Relaxed crystal structures

Cr3O4(OH)2 (C2/m), relaxed in r2SCAN+U:
{"group": "C2/m", "cell": {"a": 14.341, "b": 2.957, "c": 4.42, "beta": 93.65}, "sites": [["Cr", "2a", 0, 0, 0], ["Cr", "4i", 0.1524, 0.5, 0.5234], ["O", "4i", 0.1154, 0, 0.7699], ["O", "4i", 0.0506, 0.5, 0.2377], ["O", "4i", 0.2128, 0, 0.2863], ["H", "4i", 0.1864, 0, 0.0702]]}

Cr2O3F (P21), relaxed in r2SCAN+U:
{"group": "P2_1", "cell": {"a": 4.493, "b": 4.479, "c": 5.932, "beta": 89.61}, "sites": [["Cr", "2a", 0.7192, 0.995, 0.8661], ["Cr", "2a", 0.7502, 0.0238, 0.3843], ["F", "2a", 0.0498, 0.3053, 0.8781], ["O", "2a", 0.437, 0.6992, 0.877], ["O", "2a", 0.0595, 0.3174, 0.3726], ["O", "2a", 0.4519, 0.7097, 0.3736]]}

Cr2O3F (P21), relaxed in r2SCAN+U:
{"group": "P2_1", "cell": {"a": 5.371, "b": 4.491, "c": 5.925, "beta": 123.26}, "sites": [["Cr", "2a", 0.7262, 0.998, 0.7322], ["Cr", "2a", 0.7443, 0.016, 0.2527], ["F", "2a", 0.0505, 0.3053, 0.9034], ["O", "2a", 0.4436, 0.7015, 0.596], ["O", "2a", 0.0565, 0.3139, 0.4], ["O", "2a", 0.4476, 0.7001, 0.1006]]}

Cr2O3F (Cc), relaxed in r2SCAN+U:
{"group": "Cc", "cell": {"a": 5.938, "b": 8.964, "c": 5.387, "beta": 123.56}, "sites": [["Cr", "4a", 0.987, 0.8601, 0.994], ["Cr", "4a", 0.5218, 0.8741, 0.0241], ["F", "4a", 0.1519, 0.0243, 0.3068], ["O", "4a", 0.8448, 0.7195, 0.6963], ["O", "4a", 0.6619, 0.029, 0.3176], ["O", "4a", 0.3538, 0.727, 0.7065]]}

NiCr3O6 (P1), relaxed in r2SCAN+U:
{"group": "P1", "cell": {"a": 5.335, "b": 5.36, "c": 5.351, "alpha": 55.5, "beta": 55.01, "gamma": 55.39}, "sites": [["Ni", "1a", 0.352, 0.352, 0.352], ["Cr", "1a", 0.1479, 0.1566, 0.1437], ["Cr", "1a", 0.6434, 0.6505, 0.6427], ["Cr", "1a", 0.843, 0.8504, 0.8419], ["O", "1a", 0.5605, 0.9412, 0.2335], ["O", "1a", 0.24, 0.5666, 0.9031], ["O", "1a", 0.9327, 0.2508, 0.5482], ["O", "1a", 0.4451, 0.0386, 0.756], ["O", "1a", 0.7571, 0.4514, 0.0338], ["O", "1a", 0.0344, 0.7689, 0.4359]]}

CuCr3O6 (R3), relaxed in r2SCAN+U:
{"group": "R3", "cell": {"a": 4.972, "c": 13.481}, "sites": [["Cu", "3a", 0, 0, 0], ["Cr", "3a", 0, 0, 0.2011], ["Cr", "3a", 0, 0, 0.5026], ["Cr", "3a", 0, 0, 0.7026], ["O", "9b", 0.0266, 0.3593, 0.7721], ["O", "9b", 0.0394, 0.6767, 0.2694]]}
